Relaxed structures from a DFT study of these cases:
- Ag on Sc's site in Al3Sc (Pm-3m)
- Ag on Al's site in Al3Sc (Pm-3m)

They can include metastable forms and reference structures, such as a clean host or a free molecule. Learned potentials proposed many of the starting structures, and made any amorphous part.

A periodic cell (AgAl162Sc53), relaxed in r2SCAN:
216
Lattice="12.2612 0 12.2612 0 12.2612 12.2612 -12.2612 0 12.2612" pbc="T T T"
Ag 0 0 0
Al -2.032 0 2.032
Al 2.032 0 2.032
Al 0 2.032 2.032
Sc -4.095 0 4.095
Sc 0 0 4.106
Sc 4.095 0 4.095
Al -2.035 2.035 4.08
Al 2.035 2.035 4.08
Sc 0 4.095 4.095
Al -6.131 0 6.131
Al -2.045 0 6.128
Al 2.045 0 6.128
Al 6.131 0 6.131
Al -4.087 2.045 6.132
Al 0 2.045 6.128
Al 4.087 2.045 6.132
Al -2.045 4.087 6.132
Al 2.045 4.087 6.132
Al 0 6.131 6.131
Sc -8.166 0 8.166
Sc -4.088 0 8.173
Sc 0 0 8.17
Sc 4.088 0 8.173
Sc 8.166 0 8.166
Al -6.13 2.045 8.174
Al -2.045 2.045 8.174
Al 2.045 2.045 8.174
Al 6.13 2.045 8.174
Sc 0 4.088 8.173
Al -2.045 6.13 8.174
Al 2.045 6.13 8.174
Sc 0 8.166 8.166
Al -10.229 0 10.229
Al -6.133 0 10.216
Al -2.045 0 10.217
Al 2.045 0 10.217
Al 6.133 0 10.216
Al 10.229 0 10.229
Al -8.181 2.035 10.226
Al -4.088 2.045 10.216
Al 0 2.045 10.217
Al 4.087 2.045 10.216
Al 8.181 2.035 10.226
Al -6.13 4.087 10.216
Al -2.045 4.087 10.216
Al 2.045 4.087 10.216
Al 6.13 4.087 10.216
Al -4.087 6.13 10.216
Al 0 6.133 10.216
Al 4.087 6.13 10.216
Al -2.035 8.181 10.226
Al 2.035 8.181 10.226
Al 0 10.229 10.229
Sc -8.156 0 12.261
Sc -4.091 0 12.261
Sc 0 0 12.261
Sc 4.091 0 12.261
Sc 8.156 0 12.261
Al -10.229 2.032 12.261
Al -6.133 2.045 12.261
Al -2.045 2.045 12.261
Al 2.045 2.045 12.261
Al 6.133 2.045 12.261
Al 10.229 2.032 12.261
Sc -8.166 4.095 12.261
Sc -4.088 4.088 12.261
Sc 0 4.091 12.261
Sc 4.088 4.088 12.261
Sc 8.166 4.095 12.261
Al -6.131 6.131 12.261
Al -2.045 6.133 12.261
Al 2.045 6.133 12.261
Al 6.131 6.131 12.261
Sc -4.095 8.166 12.261
Sc 0 8.156 12.261
Sc 4.095 8.166 12.261
Al -2.032 10.229 12.261
Al 2.032 10.229 12.261
Al -6.133 0 14.307
Al -2.045 0 14.306
Al 2.045 0 14.306
Al 6.133 0 14.307
Al -8.181 2.035 14.297
Al -4.088 2.045 14.306
Al 0 2.045 14.306
Al 4.087 2.045 14.306
Al 8.181 2.035 14.297
Al -6.13 4.087 14.307
Al -2.045 4.087 14.306
Al 2.045 4.087 14.306
Al 6.13 4.087 14.307
Al -8.174 6.132 14.307
Al -4.087 6.13 14.307
Al 0 6.133 14.307
Al 4.087 6.13 14.307
Al 8.174 6.132 14.307
Al -6.132 8.174 14.307
Al -2.035 8.181 14.297
Al 2.035 8.181 14.297
Al 6.132 8.174 14.307
Al 0 10.229 14.293
Sc -4.088 0 16.349
Sc 4.088 0 16.349
Al -6.13 2.045 16.349
Al -2.045 2.045 16.349
Al 2.045 2.045 16.349
Al 6.13 2.045 16.349
Sc -8.185 4.076 16.337
Sc 0 4.088 16.349
Sc 8.185 4.076 16.337
Al -10.216 6.132 16.349
Al -6.131 6.131 16.346
Al -2.045 6.13 16.349
Al 2.045 6.13 16.349
Al 6.131 6.131 16.346
Al 10.216 6.132 16.349
Sc -4.076 8.185 16.337
Sc 4.076 8.185 16.337
Al -6.132 10.216 16.349
Al -2.035 10.226 16.341
Al 2.035 10.226 16.341
Al 6.132 10.216 16.349
Sc 0 0 16.352
Sc -4.089 4.089 16.35
Sc 4.089 4.089 16.35
Sc -8.172 8.172 16.35
Sc 0 8.166 16.356
Sc 8.172 8.172 16.35
Al -2.045 0 18.394
Al 2.045 0 18.394
Al -4.087 2.045 18.391
Al 0 2.045 18.394
Al 4.087 2.045 18.391
Al -6.131 4.084 18.392
Al -2.045 4.087 18.391
Al 2.045 4.087 18.391
Al 6.131 4.084 18.392
Al -8.177 6.131 18.392
Al -4.084 6.131 18.392
Al 0 6.131 18.392
Al 4.084 6.131 18.392
Al 8.177 6.131 18.392
Al -10.216 8.174 18.391
Al -6.131 8.177 18.392
Al -2.045 8.174 18.393
Al 2.045 8.174 18.393
Al 6.131 8.177 18.392
Al 10.216 8.174 18.391
Al -8.174 10.216 18.391
Al -4.087 10.216 18.393
Al 0 10.216 18.39
Al 4.087 10.216 18.393
Al 8.174 10.216 18.391
Sc 0 0 20.417
Al -2.035 2.035 20.443
Al 2.035 2.035 20.443
Sc -8.172 4.089 20.433
Sc -4.076 4.076 20.446
Sc 0 4.095 20.428
Sc 4.076 4.076 20.446
Sc 8.172 4.089 20.433
Al -6.131 6.131 20.438
Al -2.045 6.132 20.435
Al 2.045 6.132 20.435
Al 6.131 6.131 20.438
Sc -8.185 8.185 20.446
Sc -4.089 8.172 20.433
Sc 0 8.173 20.435
Sc 4.089 8.172 20.433
Sc 8.185 8.185 20.446
Al -6.13 10.216 20.435
Al -2.045 10.216 20.435
Al 2.045 10.216 20.435
Al 6.13 10.216 20.435
Al 0 2.032 22.491
Al -2.035 4.08 22.487
Al 2.035 4.08 22.487
Al -4.087 6.132 22.477
Al 0 6.128 22.477
Al 4.087 6.132 22.477
Al -6.13 8.174 22.477
Al -2.045 8.174 22.477
Al 2.045 8.174 22.477
Al 6.13 8.174 22.477
Al -8.181 10.226 22.487
Al -4.088 10.216 22.477
Al 0 10.217 22.478
Al 4.087 10.216 22.477
Al 8.181 10.226 22.487
Sc 0 4.106 24.522
Al -2.045 6.128 24.522
Al 2.045 6.128 24.522
Sc -4.088 8.173 24.522
Sc 0 8.17 24.522
Sc 4.088 8.173 24.522
Al -6.133 10.216 24.522
Al -2.045 10.217 24.522
Al 2.045 10.217 24.522
Al 6.133 10.216 24.522
Al -2.035 4.08 26.558
Al 2.035 4.08 26.558
Al 0 6.128 26.568
Al -2.045 8.174 26.568
Al 2.045 8.174 26.568
Al -8.181 10.226 26.558
Al -4.088 10.216 26.568
Al 0 10.217 26.567
Al 4.087 10.216 26.568
Al 8.181 10.226 26.558
Sc 0 8.173 28.61
Al -2.045 10.216 28.61
Al 2.045 10.216 28.61
Al 0 10.216 30.655
Al -2.035 10.226 32.704
Al 2.035 10.226 32.704

A periodic cell (AgAl161Sc54), relaxed in r2SCAN:
216
Lattice="12.2612 0 12.2612 0 12.2612 12.2612 -12.2612 0 12.2612" pbc="T T T"
Al -2.02 0.012 2.044
Al 2.02 0.012 2.044
Ag 0 2.044 2.044
Sc -4.083 0.002 4.085
Sc 4.083 0.002 4.085
Al -2.02 2.044 4.076
Al 2.02 2.044 4.076
Sc 0 4.128 4.128
Al -6.13 0.001 6.129
Al -2.045 0 6.134
Al 2.045 0 6.134
Al 6.13 0.001 6.129
Al -4.082 2.044 6.128
Al 0 2.044 6.126
Al 4.082 2.044 6.128
Al -2.045 4.087 6.134
Al 2.045 4.087 6.134
Al 0 6.141 6.141
Sc -8.174 0 8.173
Sc -4.088 0 8.175
Sc 0 0 8.174
Sc 4.088 0 8.175
Sc 8.174 0 8.173
Al -6.131 2.044 8.174
Al -2.043 2.044 8.177
Al 2.043 2.044 8.177
Al 6.131 2.044 8.174
Sc -4.088 4.087 8.175
Sc 0 4.087 8.174
Sc 4.088 4.087 8.175
Al -2.045 6.132 8.179
Al 2.045 6.132 8.179
Sc 0 8.174 8.174
Al -10.216 0 10.214
Al -6.132 0.001 10.219
Al -2.043 0.001 10.219
Al 2.043 0.001 10.219
Al 6.132 0.001 10.219
Al 10.216 0 10.214
Al -4.086 2.044 10.218
Al 0 2.044 10.219
Al 4.086 2.044 10.218
Al -6.132 4.086 10.219
Al -2.043 4.087 10.219
Al 2.043 4.087 10.219
Al 6.132 4.086 10.219
Al -4.087 6.13 10.219
Al 0 6.129 10.219
Al 4.087 6.13 10.219
Al -2.045 8.17 10.216
Al 2.045 8.17 10.216
Al 0 10.207 10.207
Sc 0 12.22 12.22
Sc -8.178 0.002 12.263
Sc -4.087 0 12.261
Sc 0 0 12.262
Sc 4.087 0 12.261
Sc 8.178 0.002 12.263
Al -6.132 2.044 12.264
Al -2.043 2.044 12.262
Al 2.043 2.044 12.262
Al 6.132 2.044 12.264
Sc -8.178 4.085 12.263
Sc -4.087 4.087 12.261
Sc 0 4.087 12.262
Sc 4.087 4.087 12.261
Sc 8.178 4.085 12.263
Al -6.132 6.129 12.263
Al -2.043 6.13 12.262
Al 2.043 6.13 12.262
Al 6.132 6.129 12.263
Sc -4.088 8.173 12.261
Sc 0 8.174 12.261
Sc 4.088 8.173 12.261
Al -2.045 10.214 12.261
Al 2.045 10.214 12.261
Al -6.132 0.002 14.305
Al -2.043 0 14.305
Al 2.043 0 14.305
Al 6.132 0.002 14.305
Al -8.168 2.044 14.305
Al -4.088 2.044 14.305
Al 0 2.044 14.305
Al 4.088 2.044 14.305
Al 8.168 2.044 14.305
Al -6.132 4.085 14.305
Al -2.043 4.087 14.305
Al 2.043 4.087 14.305
Al 6.132 4.085 14.305
Al -4.086 6.13 14.305
Al 0 6.13 14.305
Al 4.086 6.13 14.305
Al -6.131 8.174 14.305
Al -2.043 8.171 14.305
Al 2.043 8.171 14.305
Al 6.131 8.174 14.305
Al -4.082 10.22 14.305
Al 0 10.222 14.305
Al 4.082 10.22 14.305
Sc -4.087 0 16.348
Sc 0 0 16.348
Sc 4.087 0 16.348
Al -6.132 2.044 16.346
Al -2.043 2.044 16.348
Al 2.043 2.044 16.348
Al 6.132 2.044 16.346
Sc -8.178 4.085 16.346
Sc -4.087 4.087 16.348
Sc 0 4.087 16.348
Sc 4.087 4.087 16.348
Sc 8.178 4.085 16.346
Al -10.216 6.134 16.348
Al -6.132 6.129 16.347
Al -2.043 6.13 16.348
Al 2.043 6.13 16.348
Al 6.132 6.129 16.347
Al 10.216 6.134 16.348
Sc -8.174 8.175 16.348
Sc -4.088 8.173 16.348
Sc 0 8.174 16.348
Sc 4.088 8.173 16.348
Sc 8.174 8.175 16.348
Al -6.13 10.219 16.347
Al -2.045 10.214 16.348
Al 2.045 10.214 16.348
Al 6.13 10.219 16.347
Sc 0 12.22 16.39
Al -2.043 0.001 18.391
Al 2.043 0.001 18.391
Al -4.086 2.044 18.391
Al 0 2.044 18.391
Al 4.086 2.044 18.391
Al -6.132 4.086 18.39
Al -2.043 4.087 18.391
Al 2.043 4.087 18.391
Al 6.132 4.086 18.39
Al -8.173 6.13 18.392
Al -4.087 6.13 18.391
Al 0 6.129 18.39
Al 4.087 6.13 18.391
Al 8.173 6.13 18.392
Al -10.216 8.179 18.393
Al -6.131 8.174 18.391
Al -2.045 8.17 18.393
Al 2.045 8.17 18.393
Al 6.131 8.174 18.391
Al 10.216 8.179 18.393
Al -8.174 10.219 18.391
Al -4.089 10.218 18.392
Al 0 10.207 18.403
Al 4.089 10.218 18.392
Al 8.174 10.219 18.391
Sc 0 0 20.435
Al -2.043 2.044 20.432
Al 2.043 2.044 20.432
Sc -4.088 4.087 20.434
Sc 0 4.087 20.435
Sc 4.088 4.087 20.434
Al -6.131 6.13 20.435
Al -2.045 6.132 20.431
Al 2.045 6.132 20.431
Al 6.131 6.13 20.435
Sc -8.17 8.174 20.435
Sc -4.092 8.174 20.435
Sc 0 8.174 20.435
Sc 4.092 8.174 20.435
Sc 8.17 8.174 20.435
Al -10.216 10.216 20.431
Al -6.131 10.219 20.435
Al -2.045 10.216 20.44
Al 2.045 10.216 20.44
Al 6.131 10.219 20.435
Al 10.216 10.216 20.431
Al -4.082 2.044 22.482
Al 0 2.044 22.483
Al 4.082 2.044 22.482
Al -2.045 4.087 22.475
Al 2.045 4.087 22.475
Al -4.089 6.13 22.479
Al 0 6.141 22.468
Al 4.089 6.13 22.479
Al -6.131 8.174 22.48
Al -2.045 8.179 22.478
Al 2.045 8.179 22.478
Al 6.131 8.174 22.48
Al -8.173 10.218 22.479
Al -4.087 10.219 22.48
Al 0 10.219 22.48
Al 4.087 10.219 22.48
Al 8.173 10.218 22.479
Al -2.02 2.044 24.534
Al 2.02 2.044 24.534
Sc 0 4.128 24.481
Al -2.045 6.134 24.522
Al 2.045 6.134 24.522
Sc -4.088 8.175 24.523
Sc 0 8.174 24.522
Sc 4.088 8.175 24.523
Al -6.132 10.219 24.524
Al -2.043 10.219 24.523
Al 2.043 10.219 24.523
Al 6.132 10.219 24.524
Al -2.02 4.076 26.566
Al 2.02 4.076 26.566
Al -4.082 6.128 26.566
Al 0 6.126 26.566
Al 4.082 6.128 26.566
Al -2.043 8.177 26.566
Al 2.043 8.177 26.566
Al -4.086 10.218 26.566
Al 0 10.219 26.566
Al 4.086 10.218 26.566
Sc 0 8.174 28.61
Al -2.043 10.219 28.609
Al 2.043 10.219 28.609
Al 0 10.219 30.651
